Relaxed structures from a DFT study of interstitial Cl in amorphous In-Ga oxide (In:Ga = 3:1)

They can include metastable forms and reference structures, such as a clean host or a free molecule. Learned potentials proposed many of the starting structures, and made any amorphous part.

A periodic cell (ClGa18In54O108, charge -1), relaxed in r2SCAN:
181
Lattice="13.3577 0 0 0 13.3577 0 0 0 13.3577" pbc="T T T"
O 8.773 2.329 0.046
In 1.179 8.704 0.032
In 8.316 6.757 0.109
Ga 11.783 10.347 0.087
O 0.268 10.545 0.113
In 13.327 4.696 0.255
O 11.664 8.552 0.494
O 8.136 8.756 0.521
O 11.637 5.937 0.56
O 2.91 10.098 0.705
O 6.471 5.901 0.763
O 11.757 3.096 0.896
Ga 11.546 13.22 0.893
O 3.579 2.436 1.068
In 10.138 4.44 1.099
O 13.287 0.086 1.308
Ga 4.405 9.108 1.312
O 11.079 11.486 1.292
In 1.39 1.661 1.373
In 6.514 11.834 1.365
In 1.414 11.851 1.353
O 6.54 2.994 1.578
O 1.366 4.517 1.746
O 4.893 13.083 1.695
O 1.245 7.685 1.785
In 2.707 6.105 1.895
In 8.261 1.836 1.975
O 9.393 6.269 2.02
O 10.387 0.599 2.185
O 5.51 10.21 2.207
Ga 4.866 3.055 2.306
In 11.427 7.22 2.254
O 4.2 7.563 2.257
Ga 8.336 9.047 2.275
O 7.651 13.336 2.494
O 8.003 10.774 2.735
O 2.232 0.265 2.834
O 9.496 3.329 2.833
O 4.37 4.781 2.802
In 5.889 6.359 2.833
In 11.45 2.262 2.915
In 9.662 12.071 2.925
O 0.164 2.309 3.139
O 9.857 8.532 3.232
O 0.835 10.772 3.155
O 12.084 5.413 3.406
O 7.136 8.087 3.385
In 1.124 8.696 3.515
In 4.196 0.175 3.6
In 0.57 4.332 3.693
O 4.926 2.111 3.917
O 12.502 8.115 3.941
O 1.89 6.021 4.016
O 11.091 11.038 3.971
In 6.283 10.238 4.14
O 7.395 5.316 4.192
In 8.789 6.854 4.154
Ga 7.266 0.094 4.34
Ga 12.858 11.381 4.295
O 5.763 12.405 4.491
O 12.896 13.169 4.5
In 1.283 1.014 4.588
O 7.528 1.918 4.602
O 2.118 3.178 4.781
In 3.451 4.88 4.796
O 4.337 9.963 4.845
O 8.781 12.594 4.821
O 10.815 2.232 4.905
O 4.851 6.588 4.924
In 10.899 9.267 5.027
In 9.032 3.402 5.061
In 12.401 6.386 5.277
O 1.961 8.685 5.321
O 3.067 13.336 5.529
Ga 6.028 2.598 5.565
O 10.466 7.206 5.558
O 7.517 10.197 5.799
In 3.901 8.162 5.855
O 12.736 10.297 5.872
In 11.757 0.732 5.995
O 4.906 4.017 5.999
O 13.111 4.535 5.96
In 6.386 5.661 6.131
In 3.764 11.398 6.126
O 0.414 1.488 6.444
O 10.107 4.663 6.412
O 7.87 7.191 6.358
Ga 8.852 11.579 6.355
O 7.447 3.81 6.563
O 9.971 10.101 6.714
O 5.684 1.235 6.761
In 1.404 3.321 6.79
O 10.485 12.707 6.876
Ga 7.225 8.861 7.016
In 0.868 9.309 6.975
O 2.493 5.194 7.054
O 13.327 7.305 7.079
O 5.39 8.826 7.225
In 11.709 3.824 7.44
In 9.568 6.409 7.402
O 2.217 10.815 7.438
In 3.693 0.796 7.508
O 4.732 12.284 7.683
O 11.257 1.844 7.759
Ga 1.59 6.586 7.771
O 2.797 7.962 7.778
In 11.522 11.076 7.794
O 7.945 12.411 7.764
O 3.052 2.669 7.9
O 13.127 12.478 7.866
Ga 6.806 0.481 8.037
O 5.396 6.083 7.965
In 4.227 4.37 8.119
O 8.208 1.704 8.298
O 0.16 3.192 8.505
In 9.764 0.386 8.615
Ga 1.337 11.89 8.625
O 10.339 7.769 8.716
O 7.853 8.924 8.719
O 12.87 9.659 8.744
In 13.119 1.068 8.802
In 7.673 3.646 8.804
O 2.216 0.126 8.923
In 4.677 7.871 8.975
O 5.659 3.296 9.076
O 11.746 5.246 9.091
In 12.307 7.48 9.201
O 8.8 5.39 9.262
O 10.065 11.421 9.427
O 0.895 6.491 9.496
Ga 8.545 10.427 9.609
In 5.022 11.578 9.561
O 5.917 0.339 9.695
O 11.464 0.209 9.808
In 0.339 4.454 10.076
In 8.819 7.537 10.233
O 4.737 9.602 10.152
O 6.994 11.187 10.251
O 0.989 11.446 10.402
O 4.202 6.649 10.563
Ga 13.005 10.219 10.634
O 0.436 1.361 10.771
In 5.495 2.214 10.81
In 10.407 4.786 10.807
O 8.972 0.193 10.872
O 10.511 2.733 10.925
O 2.222 4.536 10.868
O 7.625 2.937 10.963
In 2.083 0.114 11.135
O 12.589 8.476 11.092
Ga 10.721 12.555 11.108
O 8.795 9.415 11.167
O 3.753 12.09 11.193
In 2.233 6.632 11.305
O 10.443 6.761 11.481
In 7.045 12.796 11.527
O 3.552 1.734 11.572
Ga 9.052 1.9 11.627
O 7.18 7.207 11.63
O 2.186 8.723 11.612
O 12.431 4.295 11.693
O 11.616 11.012 11.688
In 3.721 10.118 11.956
In 12.349 2.139 12.077
O 5.226 4.057 12.133
In 6.938 9.425 12.155
In 5.218 6.375 12.388
O 6.137 1.005 12.509
Ga 11.953 7.275 12.473
O 11.213 0.422 12.554
In 3.064 3.626 12.563
O 0.444 6.655 12.614
O 8.922 4.891 12.78
O 5.961 11.228 12.767
In 7.089 3.74 13.038
O 5.044 8.585 12.96
O 0.987 2.824 13.06
O 3.249 5.801 13.184
In 4.244 0.599 13.322
Cl 8.718 11.995 13.295
O 2.245 13.276 13.329

A periodic cell (ClGa18In54O108, charge -1), relaxed in HSE06:
181
Lattice="13.3577 0 0 0 13.3577 0 0 0 13.3577" pbc="T T T"
O 8.738 2.287 0.03
In 1.178 8.691 0.027
Ga 11.772 10.332 0.068
O 0.257 10.514 0.102
In 8.278 6.734 0.165
In 13.312 4.689 0.251
O 11.645 8.542 0.485
O 11.637 5.938 0.575
O 8.16 8.736 0.551
O 2.914 10.112 0.674
O 6.425 5.951 0.795
O 11.74 3.114 0.917
Ga 11.569 13.203 0.888
O 3.586 2.455 1.067
In 10.143 4.458 1.142
O 13.313 0.04 1.311
Ga 4.404 9.137 1.308
O 11.076 11.476 1.265
In 1.421 11.814 1.31
In 1.386 1.624 1.369
In 6.522 11.851 1.369
O 6.541 3.006 1.569
O 1.354 4.562 1.725
O 4.915 13.107 1.694
O 1.278 7.718 1.79
In 2.708 6.123 1.895
In 8.258 1.856 1.963
O 9.403 6.271 2.06
O 10.431 0.583 2.185
O 5.505 10.237 2.216
Ga 4.872 3.084 2.304
In 11.414 7.22 2.259
O 4.191 7.592 2.251
Ga 8.334 9.067 2.3
O 7.677 0.003 2.484
O 8.007 10.798 2.726
O 2.259 0.306 2.845
O 4.359 4.799 2.806
In 11.451 2.256 2.913
O 9.493 3.312 2.854
In 5.861 6.401 2.853
In 9.681 12.072 2.912
O 0.162 2.315 3.122
O 0.844 10.771 3.134
O 9.849 8.534 3.248
O 12.099 5.412 3.414
O 7.128 8.129 3.403
In 1.108 8.704 3.518
In 4.215 0.198 3.597
In 0.578 4.338 3.663
O 4.946 2.126 3.905
O 12.497 8.1 3.936
O 11.11 11.023 3.933
O 1.886 6.014 4.007
O 7.331 5.392 4.176
In 8.766 6.872 4.165
In 6.278 10.271 4.15
Ga 7.295 0.096 4.322
Ga 12.866 11.384 4.27
O 5.785 12.43 4.462
O 12.924 13.161 4.517
In 1.289 1.031 4.576
O 7.541 1.907 4.637
O 2.1 3.2 4.778
In 3.44 4.888 4.79
O 8.797 12.577 4.8
O 10.829 2.201 4.9
O 4.814 6.6 4.94
O 4.353 9.988 4.889
In 10.909 9.269 5.012
In 9.063 3.34 5.114
In 12.383 6.372 5.276
O 1.964 8.706 5.309
O 3.076 13.343 5.521
Ga 6.03 2.599 5.562
O 10.461 7.199 5.555
O 7.504 10.204 5.816
O 12.737 10.298 5.847
In 3.898 8.183 5.861
In 11.789 0.728 6.002
O 4.907 4.024 5.973
O 13.102 4.548 5.989
In 6.369 5.675 6.12
In 3.702 11.408 6.13
Ga 8.851 11.581 6.343
O 0.426 1.493 6.426
O 10.111 4.643 6.431
O 7.872 7.181 6.371
O 7.445 3.825 6.546
O 9.987 10.116 6.682
O 5.676 1.257 6.779
In 1.397 3.319 6.787
O 10.501 12.716 6.865
Ga 7.23 8.855 7.025
In 0.844 9.304 6.951
O 2.484 5.178 7.068
O 13.334 7.306 7.074
O 5.406 8.773 7.231
In 9.556 6.392 7.399
O 2.167 10.815 7.422
In 3.693 0.783 7.508
In 11.725 3.822 7.452
O 11.271 1.848 7.75
O 4.695 12.268 7.677
O 7.965 12.471 7.725
Ga 1.594 6.583 7.765
O 2.802 7.952 7.763
In 11.512 11.085 7.784
O 3.057 2.655 7.864
O 13.113 12.49 7.896
Ga 6.812 0.516 8.043
O 5.388 6.054 7.965
In 4.242 4.337 8.069
O 8.218 1.73 8.314
O 0.175 3.172 8.521
In 9.755 0.382 8.589
Ga 1.325 11.888 8.637
O 10.341 7.71 8.731
O 7.888 8.918 8.715
O 12.84 9.655 8.722
In 13.095 1.066 8.827
In 7.657 3.657 8.811
O 2.233 0.103 8.934
In 4.663 7.847 8.97
O 5.654 3.31 9.095
O 11.77 5.228 9.096
In 12.315 7.474 9.186
O 8.808 5.367 9.264
O 10.056 11.414 9.411
O 0.9 6.481 9.489
Ga 8.539 10.421 9.62
In 5.019 11.579 9.55
O 5.905 0.351 9.68
O 11.426 0.229 9.8
In 0.35 4.456 10.068
O 4.704 9.604 10.101
O 6.993 11.222 10.202
In 8.828 7.532 10.257
O 0.977 11.41 10.395
O 4.205 6.669 10.589
Ga 12.977 10.207 10.612
O 0.432 1.31 10.783
In 5.489 2.208 10.809
In 10.435 4.778 10.781
O 8.969 0.189 10.878
O 2.196 4.536 10.917
O 10.511 2.746 10.963
O 7.618 2.935 10.963
In 2.111 0.108 11.133
O 12.567 8.463 11.07
Ga 10.716 12.566 11.106
O 8.774 9.413 11.174
O 3.75 12.055 11.18
In 2.236 6.616 11.319
O 10.439 6.721 11.486
In 7.05 12.781 11.525
O 3.551 1.74 11.584
Ga 9.044 1.897 11.616
O 2.189 8.691 11.626
O 12.454 4.276 11.686
O 7.2 7.201 11.663
O 11.603 11.01 11.673
In 3.718 10.082 11.914
In 12.365 2.134 12.075
O 5.233 4.055 12.147
In 6.969 9.406 12.223
In 5.217 6.377 12.402
O 6.116 0.982 12.481
Ga 11.944 7.266 12.472
O 11.256 0.415 12.551
In 3.069 3.628 12.583
O 0.432 6.661 12.618
O 6.022 11.221 12.771
O 8.891 4.879 12.866
In 7.091 3.713 13.024
O 5.051 8.609 12.957
O 0.972 2.803 13.088
O 3.257 5.803 13.191
In 4.247 0.628 13.342
Cl 8.728 12.026 13.3
O 2.268 13.265 13.33
